Relaxed structures from a DFT study of these cases:
- P on Si's site with added H near the interface of SiO2 on Si(001)
- P on Si's site near the interface of SiO2 on Si(001)

They can include metastable forms and reference structures, such as a clean host or a free molecule. Learned potentials proposed many of the starting structures, and made any amorphous part.

A periodic cell (H7O86PSi165, charge +2), relaxed in r2SCAN:
259
Lattice="12.1738 0 0 0 12.1738 0 -0.3008 0.1299 29.8115" pbc="T T T"
O 0.976 8.328 0.004
O 5.98 6.071 0.105
Si 9.373 11.248 0.104
O 3.818 1.389 0.219
Si 2.471 8.951 0.396
Si 2.267 0.926 0.529
O 10.426 10.08 0.47
Si 4.49 5.553 0.63
Si 11.737 7.674 0.62
Si 7.126 10.567 0.618
Si 5.298 1.925 0.691
Si 11.915 3.908 0.718
Si 7.47 6.619 0.661
Si 9.568 3.28 0.88
O 9.896 0.289 1.027
Si 2.332 10.985 1.677
Si 3.529 7.343 1.821
Si 6.125 0.08 1.915
Si 1.12 2.437 1.942
Si 7.214 8.592 1.924
Si 10.916 9.431 1.914
Si 8.425 4.965 2.025
Si 12.115 5.866 1.973
Si 4.83 3.738 2.068
Si 9.671 1.395 2.211
Si 4.185 11.564 3.137
Si 1.775 6.644 3.249
Si 5.337 8.015 3.232
Si 0.523 10.421 3.153
Si 2.925 3.143 3.305
Si 9.048 9.1 3.322
Si 7.811 0.694 3.425
Si 11.591 1.786 3.442
Si 6.653 4.29 3.401
Si 10.259 5.558 3.372
Si 1.135 8.554 4.532
Si 3.553 1.222 4.552
Si 6.005 6.184 4.633
Si 4.766 9.809 4.62
Si 10.887 3.685 4.682
Si 2.373 4.92 4.712
Si 9.666 7.348 4.744
Si 8.456 10.971 4.661
Si -0.04 12.113 4.714
Si 7.215 2.487 4.781
Si 1.786 0.615 6.01
Si 5.336 1.845 6.007
Si 0.531 4.31 6.035
Si 4.212 5.533 6.025
Si 7.817 6.74 6.044
Si 11.532 7.979 6.007
Si 2.94 9.165 5.959
Si 6.609 10.378 6
Si 10.271 11.569 6.043
Si 9.079 3.076 6.065
Si 6.005 0.034 7.361
Si 9.683 1.243 7.398
Si 1.148 2.461 7.36
Si 4.782 3.683 7.373
Si 8.45 4.91 7.396
Si -0.065 6.141 7.374
Si 3.578 7.361 7.358
Si 7.231 8.568 7.392
Si 10.887 9.762 7.408
Si 2.364 10.97 7.37
Si 7.832 0.652 8.725
Si 11.508 1.874 8.749
Si 2.96 3.082 8.731
Si 6.623 4.262 8.73
Si 10.287 5.527 8.74
Si 1.763 6.735 8.725
Si 5.405 7.949 8.736
Si 0.532 10.408 8.748
Si 4.178 11.605 8.721
Si 9.058 9.153 8.774
Si -0.071 0.061 10.115
Si 3.564 1.256 10.093
Si 7.241 2.467 10.112
Si 10.906 3.714 10.117
Si 2.371 4.913 10.09
Si 6.045 6.109 10.082
Si 9.664 7.305 10.133
Si 1.128 8.55 10.069
Si 4.841 9.799 10.066
Si 8.45 11.013 10.091
Si 5.395 1.853 11.444
Si 2.957 9.218 11.371
Si 1.746 0.662 11.481
Si 9.069 3.108 11.47
Si 0.596 4.279 11.493
Si 4.22 5.447 11.451
Si 7.838 6.682 11.506
Si 11.499 7.956 11.472
Si 6.626 10.423 11.458
Si 10.261 11.644 11.455
Si 3.933 7.48 12.531
Si 5.999 0.064 12.833
Si 9.672 1.303 12.83
Si -0.117 6.083 12.825
Si 7.237 8.574 12.762
Si 10.823 9.785 12.771
Si 2.345 10.975 12.788
Si 1.169 2.47 12.904
Si 4.816 3.639 12.861
Si 8.427 4.859 12.922
H 2.559 7.118 13.718
Si 8.999 9.215 14.147
Si 0.494 10.312 14.085
Si 4.144 11.585 14.144
Si 7.823 0.758 14.173
Si 11.481 1.888 14.23
Si 10.306 5.491 14.238
Si 5.444 8.018 14.197
Si 3.028 3.025 14.273
Si 6.572 4.22 14.299
P 1.416 6.604 14.5
Si -0.114 12.134 15.44
Si 5.957 6.159 15.495
Si 9.683 7.402 15.463
Si 8.353 11.08 15.458
Si 0.969 8.573 15.645
Si 4.768 9.811 15.56
Si 3.578 1.122 15.656
Si 10.884 3.681 15.674
Si 2.443 4.849 15.672
Si 7.128 2.385 15.771
Si 7.91 6.589 16.688
Si 1.759 0.104 16.821
Si 2.841 9.328 16.837
Si 6.433 10.94 16.814
Si 10.255 11.449 16.755
Si 8.849 3.543 16.929
Si 5.52 1.058 17.037
Si 0.607 4.298 16.996
Si 4.266 5.622 17.02
Si 11.161 8.459 16.966
O 8.255 5.059 17.146
O 10.675 9.964 17.313
O 2.281 10.791 17.279
H 4.697 4.332 17.639
O 0.365 5.781 17.622
H 10.028 0.19 17.903
O 7.829 7.632 17.93
O 1.267 0.747 18.227
O 1.005 3.327 18.232
O 3.053 8.424 18.189
O 6.876 10.163 18.197
O 9.195 3.089 18.456
O 11.294 7.83 18.454
Si 4.128 7.308 18.706
Si 11.679 6.327 18.891
Si 7.019 8.682 18.853
O 10.348 5.437 18.993
O 5.523 8.081 18.972
Si 1.572 2.073 19.091
Si 4.591 1.348 19.246
O 3.183 2.2 19.248
Si 9.65 4.125 19.635
O 4.299 12.015 19.804
O 5.613 2.137 20.214
O 0.409 6.306 20.2
O 3.701 6.706 20.161
O 7.827 8.811 20.231
O 0.782 1.951 20.489
O 10.768 3.396 20.499
O 8.384 4.629 20.463
H 2.118 10.998 20.601
O 6.05 5.711 20.81
O 7.997 1.483 21.082
H 2.407 7.951 21.141
O 8.692 11.151 21.121
Si 3.447 11.382 21.07
O 10.58 0.861 21.151
Si 11.527 2.18 21.22
Si 4.693 6.345 21.428
Si 6.548 2.028 21.538
Si 7.251 4.923 21.556
Si 8.116 9.705 21.559
Si 9.094 0.439 21.661
Si 0.528 6.925 21.695
O 4.204 10.09 21.678
O 1.695 8.035 21.781
O 11.301 7.627 22.063
O 3.343 0.353 22.208
O 6.713 3.516 22.15
O 5.053 7.7 22.21
O 6.713 9.82 22.336
O 3.983 5.236 22.351
O 9.203 9.048 22.53
O 5.859 1.058 22.643
Si 5.226 9.259 22.607
O 11.761 2.65 22.744
O 0.778 5.655 22.66
O 7.762 5.852 22.777
Si 4.334 1.128 23.221
O 3.9 2.677 23.174
O 9.958 4.58 23.201
Si 10.39 8.236 23.239
O 9.005 0.524 23.273
Si 3.862 4.218 23.61
Si 10.976 3.514 23.87
Si 8.945 5.657 23.869
O 9.725 7.044 24.12
Si 1.064 5.29 24.202
O 11.299 9.142 24.23
O 4.965 9.429 24.201
O 2.438 4.472 24.316
O 11.281 0.243 24.464
Si 9.828 0.933 24.597
O 4.243 0.44 24.688
O 5.034 4.501 24.697
O 10.061 2.523 24.753
O -0.116 4.321 24.759
O 1.135 6.657 25.043
O 1.688 11.999 24.96
O 4.809 7.045 25.13
O 8.376 5.106 25.267
Si 5.431 8.502 25.454
O 7.059 8.491 25.595
Si 0.211 12.163 25.605
Si 11.18 9.381 25.839
Si 3.077 12.273 25.762
O 9.04 0.442 25.895
Si 4.941 5.618 25.868
O 9.584 9.432 26.087
O -0.249 10.756 26.303
Si 1.11 7.375 26.488
O 2.257 8.517 26.509
O 0.305 1.325 26.563
O 11.858 8.139 26.647
Si 8.071 9.259 26.61
O 2.905 1.395 26.73
Si 7.742 5.063 26.743
O 3.301 11.003 26.732
O 3.666 5.267 26.776
O 6.275 5.737 26.764
O 7.446 10.74 26.827
O 4.818 8.969 26.882
O 7.456 3.538 27.177
Si 8.264 12.087 27.184
Si 3.322 9.477 27.251
Si 1.551 1.933 27.448
O 1.743 3.552 27.616
O 1.372 6.211 27.608
O 7.253 1.019 27.771
Si 2.466 5.01 27.814
O 8.733 5.854 27.762
O 8.175 8.459 28.012
Si 7.28 2.506 28.395
O 9.325 11.734 28.356
Si 8.744 7.142 28.776
O 3.028 9.384 28.846
O 1.268 1.217 28.881
H -0.152 4.276 29.124
O 5.892 2.62 29.243
H 6.029 10.478 29.194
O 8.559 2.783 29.345
O 3.153 5.15 29.283
O 10.272 7.411 29.32

A periodic cell (H7O86PSi165, charge +1, net moment 1 μB), relaxed in r2SCAN:
259
Lattice="12.1738 0 0 0 12.1738 0 -0.3008 0.1299 29.8115" pbc="T T T"
O 5.96 6.072 0.093
Si 9.346 11.253 0.098
O 3.794 1.392 0.203
Si 2.453 8.956 0.393
Si 2.242 0.93 0.52
O 10.395 10.081 0.457
Si 4.473 5.554 0.632
Si 11.723 7.678 0.623
Si 7.098 10.569 0.609
Si 5.274 1.924 0.682
Si 11.889 3.91 0.713
Si 7.448 6.619 0.658
Si 9.543 3.28 0.874
O 9.871 0.29 1.022
Si 2.303 10.988 1.664
Si 3.504 7.343 1.812
Si 6.095 0.08 1.906
Si 1.094 2.436 1.933
Si 7.185 8.592 1.914
Si 10.889 9.433 1.904
Si 8.395 4.961 2.018
Si 12.087 5.866 1.971
Si 4.806 3.736 2.06
Si 9.642 1.396 2.208
Si 0.493 10.422 3.143
Si 4.152 11.564 3.127
Si 1.748 6.641 3.244
Si 5.308 8.012 3.224
Si 2.898 3.143 3.298
Si 9.02 9.095 3.312
Si 7.781 0.69 3.418
Si 11.561 1.788 3.437
Si 6.625 4.283 3.398
Si 10.226 5.553 3.369
Si 3.521 1.221 4.544
Si 1.098 8.551 4.52
Si 5.968 6.18 4.624
Si 4.726 9.806 4.608
Si 10.848 3.68 4.681
Si 2.34 4.917 4.707
Si 9.624 7.341 4.738
Si 8.416 10.962 4.651
Si 12.1 12.11 4.705
Si 7.177 2.479 4.776
Si 2.902 9.156 5.948
Si 1.753 0.61 5.997
Si 5.303 1.831 6.006
Si 0.493 4.307 6.029
Si 4.177 5.528 6.02
Si 7.772 6.736 6.041
Si 11.493 7.97 5.994
Si 6.566 10.369 5.991
Si 10.234 11.559 6.027
Si 9.034 3.07 6.067
Si 1.111 2.454 7.347
Si 9.637 1.225 7.385
Si 4.746 3.675 7.363
Si 8.391 4.903 7.396
Si 12.066 6.137 7.369
Si 3.536 7.354 7.355
Si 7.168 8.559 7.389
Si 10.84 9.751 7.392
Si 2.328 10.964 7.356
Si 5.955 12.189 7.364
Si 7.79 0.629 8.721
Si 11.463 1.86 8.726
Si 2.925 3.071 8.716
Si 6.563 4.269 8.746
Si 10.232 5.525 8.725
Si 1.721 6.726 8.72
Si 5.352 7.936 8.749
Si 9.002 9.149 8.75
Si 0.493 10.393 8.72
Si 4.138 11.562 8.73
Si 3.532 1.238 10.066
Si 7.205 2.454 10.094
Si 10.855 3.7 10.085
Si 2.336 4.896 10.08
Si 5.944 6.093 10.119
Si 9.579 7.303 10.107
Si 1.083 8.551 10.056
Si 4.749 9.755 10.107
Si 8.389 10.987 10.096
Si 12.056 12.215 10.084
Si 1.708 0.641 11.434
Si 5.366 1.828 11.418
Si 0.537 4.275 11.445
Si 11.422 7.959 11.406
Si 2.891 9.142 11.423
Si 10.219 11.632 11.435
Si 9.03 3.103 11.452
Si 4.124 5.467 11.505
Si 7.768 6.674 11.498
Si 6.563 10.38 11.469
Si -0.128 6.121 12.739
Si 10.776 9.773 12.747
Si 9.652 1.302 12.808
Si 1.135 2.454 12.836
Si 4.79 3.612 12.825
Si 3.48 7.338 12.822
Si 7.109 8.516 12.799
Si 2.302 10.967 12.756
Si 5.968 12.223 12.823
Si 8.406 4.863 12.903
P 1.639 6.701 14.127
Si 8.933 9.197 14.101
Si 0.462 10.319 14.057
Si 4.112 11.559 14.129
Si 7.807 0.757 14.152
Si 11.475 1.898 14.197
Si 3.002 2.966 14.206
Si 10.312 5.522 14.191
Si 5.288 7.939 14.216
Si 6.547 4.202 14.28
Si 2.359 4.891 15.365
Si 9.662 7.419 15.43
Si 8.352 11.073 15.416
Si -0.117 12.151 15.415
Si 5.892 6.096 15.518
Si 1.046 8.512 15.496
Si 3.554 1.094 15.646
Si 10.909 3.718 15.623
Si 4.768 9.797 15.56
Si 7.142 2.393 15.758
Si 7.882 6.608 16.645
Si 10.266 11.423 16.706
Si 2.846 9.282 16.792
Si 6.448 10.949 16.781
Si 1.749 12.224 16.824
Si 8.886 3.576 16.896
Si 0.675 4.346 16.889
Si 11.236 8.428 16.852
Si 5.522 1.058 17.003
O 8.329 5.104 17.105
O 10.769 9.941 17.195
O 2.225 10.718 17.276
H 3.739 4.512 17.513
Si 4.842 5.513 17.532
O 0.459 5.756 17.657
H 10.02 0.104 17.897
O 7.682 7.609 17.917
O 1.122 3.272 18.026
O 3.083 8.321 18.103
O 1.288 0.691 18.248
O 6.959 10.213 18.166
H 5.941 4.852 18.289
O 9.239 3.155 18.436
O 11.388 7.846 18.363
Si 4.225 7.379 18.8
Si 11.757 6.366 18.876
Si 7.031 8.747 18.862
Si 1.595 2.077 19.013
O 10.406 5.508 19.018
Si 4.616 1.348 19.216
O 3.199 2.179 19.239
O 5.499 8.326 19.153
Si 9.655 4.206 19.616
O 4.343 12.014 19.805
O 5.628 2.147 20.193
O 0.472 6.426 20.202
O 3.703 6.791 20.223
O 7.93 8.846 20.194
O 0.762 2.067 20.396
O 8.363 4.717 20.407
O 10.722 3.466 20.536
H 2.151 11.019 20.602
O 6.027 5.768 20.86
O 10.604 0.909 21.123
O 8.009 1.494 21.06
O 8.754 11.171 21.111
Si 3.483 11.414 21.07
Si 11.53 2.246 21.185
H 2.008 8.644 21.434
Si 6.565 2.054 21.514
Si 7.251 4.971 21.538
Si 4.667 6.408 21.48
Si 8.153 9.731 21.536
Si 9.124 0.47 21.637
Si 0.547 6.944 21.733
O 4.181 10.116 21.731
O 11.307 7.663 22.045
O 1.794 7.925 22.03
O 6.742 3.543 22.115
O 3.358 0.401 22.189
O 5.085 7.732 22.287
O 6.722 9.867 22.265
O 3.963 5.279 22.385
O 5.874 1.098 22.635
O 9.196 9.066 22.552
Si 5.254 9.298 22.62
O 11.788 2.674 22.722
O 0.744 5.647 22.669
O 7.785 5.872 22.772
O 9.024 0.548 23.249
Si 4.35 1.163 23.214
O 3.913 2.71 23.184
O 9.964 4.582 23.204
Si 10.396 8.25 23.236
Si 3.859 4.248 23.625
Si 10.991 3.518 23.859
Si 8.957 5.665 23.868
O 9.751 7.047 24.116
Si 1.056 5.293 24.212
O 11.306 9.156 24.229
O 5.032 9.49 24.22
O 2.431 4.478 24.332
O 11.292 0.24 24.445
Si 9.841 0.935 24.581
O 4.25 0.459 24.673
O 10.082 2.522 24.742
O 5.032 4.532 24.71
O -0.116 4.319 24.77
O 1.698 12.008 24.942
O 1.126 6.665 25.043
O 4.805 7.084 25.135
O 8.377 5.121 25.265
Si 5.45 8.529 25.464
O 7.076 8.488 25.609
Si 0.221 12.173 25.589
Si 3.085 12.285 25.749
Si 11.188 9.395 25.839
O 9.051 0.439 25.876
Si 4.939 5.656 25.874
O 9.595 9.444 26.094
O -0.237 10.771 26.297
O 0.311 1.339 26.538
Si 1.116 7.386 26.487
O 2.271 8.521 26.497
O 11.868 8.157 26.648
Si 8.082 9.27 26.618
O 2.907 1.404 26.719
Si 7.737 5.085 26.74
O 3.304 11.012 26.715
O 3.665 5.3 26.781
O 6.276 5.774 26.761
O 7.449 10.75 26.811
O 4.828 8.993 26.891
O 7.434 3.564 27.175
Si 3.325 9.488 27.25
Si 8.262 12.102 27.167
Si 1.551 1.943 27.436
O 1.745 3.563 27.596
O 1.367 6.222 27.606
O 7.244 1.04 27.728
Si 2.462 5.021 27.812
O 8.73 5.874 27.756
O 8.178 8.481 28.024
Si 7.261 2.516 28.383
O 9.308 11.752 28.352
Si 8.734 7.152 28.783
O 3.012 9.396 28.839
O 1.254 1.226 28.863
H -0.179 4.28 29.118
O 5.871 2.612 29.227
H 6.008 10.483 29.179
O 8.539 2.782 29.332
O 3.138 5.147 29.282
O 10.263 7.413 29.317
O 0.659 8.459 29.806

A periodic cell (H7O86PSi165, charge +2), relaxed in r2SCAN:
259
Lattice="12.1738 0 0 0 12.1738 0 -0.3008 0.1299 29.8115" pbc="T T T"
O 0.972 8.325 0.009
O 5.976 6.069 0.103
Si 9.372 11.249 0.099
O 3.814 1.398 0.221
Si 2.468 8.95 0.389
Si 2.262 0.932 0.523
O 10.418 10.075 0.47
Si 4.486 5.555 0.621
Si 11.731 7.673 0.62
Si 7.123 10.571 0.612
Si 5.297 1.931 0.682
Si 11.909 3.914 0.716
Si 7.468 6.62 0.655
Si 9.56 3.282 0.878
O 9.9 0.289 1.021
Si 2.328 10.988 1.679
Si 3.527 7.344 1.826
Si 6.12 0.082 1.914
Si 1.116 2.444 1.945
Si 7.209 8.594 1.92
Si 10.908 9.431 1.915
Si 8.42 4.966 2.026
Si 12.108 5.866 1.987
Si 4.827 3.743 2.07
Si 9.668 1.393 2.207
Si 0.518 10.42 3.149
Si 4.18 11.568 3.133
Si 5.335 8.016 3.231
Si 2.922 3.148 3.303
Si 1.771 6.645 3.251
Si 9.041 9.095 3.321
Si 7.808 0.694 3.422
Si 11.582 1.793 3.442
Si 6.649 4.29 3.403
Si 10.249 5.557 3.381
Si 1.131 8.557 4.54
Si 3.554 1.227 4.556
Si 5.999 6.185 4.64
Si 4.757 9.812 4.621
Si 10.877 3.683 4.697
Si 2.366 4.92 4.722
Si 8.446 10.967 4.663
Si -0.045 12.114 4.713
Si 7.214 2.483 4.785
Si 9.655 7.347 4.755
Si 1.78 0.623 6.002
Si 5.334 1.849 6.012
Si 0.521 4.316 6.043
Si 4.205 5.537 6.031
Si 11.525 7.981 6.01
Si 2.936 9.169 5.963
Si 6.596 10.382 6.002
Si 10.262 11.575 6.036
Si 9.064 3.083 6.082
Si 7.806 6.743 6.057
Si 5.991 0.035 7.373
Si 9.674 1.239 7.405
Si 1.146 2.462 7.365
Si 4.783 3.687 7.379
Si 8.426 4.913 7.422
Si -0.074 6.145 7.388
Si 3.571 7.364 7.371
Si 7.201 8.568 7.401
Si 10.879 9.769 7.407
Si 2.364 10.981 7.37
Si 7.821 0.654 8.731
Si 11.501 1.879 8.747
Si 2.962 3.088 8.728
Si 10.274 5.532 8.749
Si 1.755 6.736 8.734
Si 0.528 10.427 8.737
Si 4.17 11.601 8.735
Si 6.595 4.284 8.767
Si 5.388 7.947 8.765
Si 9.038 9.172 8.754
Si -0.067 0.071 10.123
Si 3.574 1.267 10.092
Si 7.241 2.47 10.119
Si 10.906 3.712 10.122
Si 2.377 4.907 10.099
Si 5.976 6.104 10.148
Si 9.608 7.319 10.113
Si 1.119 8.568 10.059
Si 4.796 9.789 10.1
Si 8.431 11.01 10.098
Si 11.446 8.003 11.402
Si 2.928 9.202 11.398
Si 10.248 11.664 11.446
Si 1.754 0.707 11.479
Si 5.403 1.856 11.451
Si 9.071 3.115 11.472
Si 0.596 4.296 11.484
Si 4.15 5.481 11.537
Si 7.81 6.686 11.514
Si 6.608 10.405 11.464
Si -0.083 6.163 12.739
Si 6.01 0.057 12.836
Si 9.686 1.316 12.837
Si 3.523 7.401 12.798
Si 7.154 8.544 12.792
Si 10.799 9.801 12.759
Si 2.338 11 12.762
Si 1.202 2.506 12.928
Si 4.832 3.632 12.878
Si 8.469 4.876 12.922
P 1.608 7.01 13.984
Si 0.467 10.426 14.049
Si 8.961 9.211 14.12
Si 4.172 11.5 14.13
Si 7.84 0.751 14.179
Si 11.501 1.931 14.227
Si 10.378 5.536 14.207
Si 5.348 7.949 14.204
Si 3.117 2.886 14.315
Si 6.614 4.214 14.299
H 2.236 5.711 15.07
Si 9.7 7.417 15.423
Si 5.979 6.13 15.511
Si 1.04 8.624 15.465
Si 8.381 11.069 15.455
Si -0.095 12.198 15.458
Si 4.814 9.767 15.573
Si 3.631 0.997 15.659
Si 10.967 3.739 15.654
Si 7.176 2.385 15.778
Si 2.745 4.484 15.954
Si 7.947 6.597 16.674
Si 10.294 11.429 16.746
Si 11.252 8.435 16.85
Si 2.866 9.277 16.785
Si 6.469 10.931 16.818
Si 8.922 3.563 16.912
Si 1.792 12.21 16.851
Si 5.563 1.044 17.042
Si 0.716 4.214 17.04
O 8.316 5.074 17.135
Si 4.511 5.426 17.201
O 10.793 9.942 17.227
O 2.262 10.703 17.303
O 0.536 5.723 17.625
H 10.044 0.104 17.94
H 5.253 4.348 17.917
O 7.844 7.624 17.929
O 3.062 8.268 18.065
O 6.923 10.163 18.202
O 1.321 0.669 18.269
O 0.862 3.226 18.323
O 11.431 7.798 18.329
O 9.277 3.107 18.439
Si 4.177 7.246 18.691
Si 11.807 6.316 18.838
Si 7.034 8.678 18.85
O 10.47 5.43 18.967
O 5.524 8.11 18.953
Si 1.564 2.01 19.129
Si 4.59 1.352 19.236
O 3.178 2.206 19.234
Si 9.737 4.141 19.619
O 4.297 12.018 19.796
O 5.602 2.143 20.216
O 0.487 6.361 20.181
O 3.735 6.719 20.174
O 7.828 8.796 20.24
O 8.461 4.669 20.431
O 0.81 1.867 20.546
O 10.815 3.388 20.517
H 2.132 10.984 20.617
O 6.098 5.726 20.791
O 7.993 1.452 21.051
O 8.717 11.131 21.136
Si 3.464 11.376 21.069
O 10.581 0.851 21.155
Si 11.547 2.154 21.239
H 2.455 7.975 21.18
Si 4.739 6.347 21.423
Si 6.563 2.033 21.52
Si 7.311 4.936 21.518
Si 8.13 9.689 21.565
Si 9.096 0.431 21.657
Si 0.57 6.943 21.689
O 4.231 10.086 21.672
O 1.747 8.037 21.829
O 6.773 3.525 22.105
O 11.34 7.644 22.052
O 3.37 0.347 22.209
O 5.096 7.696 22.219
O 4.037 5.23 22.343
O 6.735 9.825 22.354
O 9.212 9.018 22.532
O 5.879 1.084 22.649
O 0.787 5.655 22.643
Si 5.247 9.258 22.609
O 11.774 2.62 22.766
O 7.805 5.855 22.756
Si 4.351 1.134 23.22
O 3.905 2.679 23.177
O 9.976 4.557 23.207
Si 10.417 8.227 23.231
O 9.001 0.552 23.269
Si 3.887 4.222 23.604
Si 10.998 3.501 23.882
Si 8.972 5.649 23.861
O 9.773 7.025 24.115
Si 1.079 5.296 24.186
O 11.309 9.145 24.228
O 4.97 9.428 24.202
O 2.464 4.499 24.303
O 11.274 0.227 24.464
Si 9.829 0.935 24.597
O 4.252 0.444 24.688
O 5.053 4.495 24.701
O 10.085 2.52 24.78
O -0.088 4.318 24.754
O 1.136 6.664 25.028
O 1.691 12 24.955
O 4.81 7.041 25.136
O 8.383 5.114 25.258
Si 5.433 8.499 25.453
O 7.061 8.485 25.596
Si 0.213 12.158 25.598
Si 11.184 9.38 25.835
Si 3.082 12.275 25.754
O 9.033 0.439 25.889
Si 4.951 5.613 25.869
O 9.588 9.432 26.084
O -0.241 10.753 26.305
Si 1.113 7.375 26.475
O 2.259 8.519 26.502
O 0.305 1.322 26.556
O 11.86 8.136 26.645
Si 8.075 9.256 26.606
O 2.906 1.395 26.727
Si 7.751 5.061 26.733
O 3.304 11.005 26.727
O 3.679 5.254 26.78
O 6.284 5.736 26.766
O 7.446 10.735 26.829
O 4.819 8.969 26.882
O 7.464 3.534 27.166
Si 3.323 9.478 27.243
Si 8.263 12.084 27.18
Si 1.55 1.932 27.438
O 1.742 3.551 27.613
O 1.378 6.21 27.594
O 7.252 1.016 27.772
Si 2.468 5.008 27.805
O 8.74 5.847 27.76
O 8.181 8.456 28.009
Si 7.28 2.507 28.387
O 9.326 11.734 28.353
Si 8.745 7.136 28.77
O 3.023 9.384 28.841
O 1.266 1.22 28.876
H -0.152 4.283 29.124
O 5.889 2.624 29.233
H 6.025 10.482 29.189
O 8.553 2.786 29.343
O 3.145 5.153 29.282
O 10.271 7.404 29.322
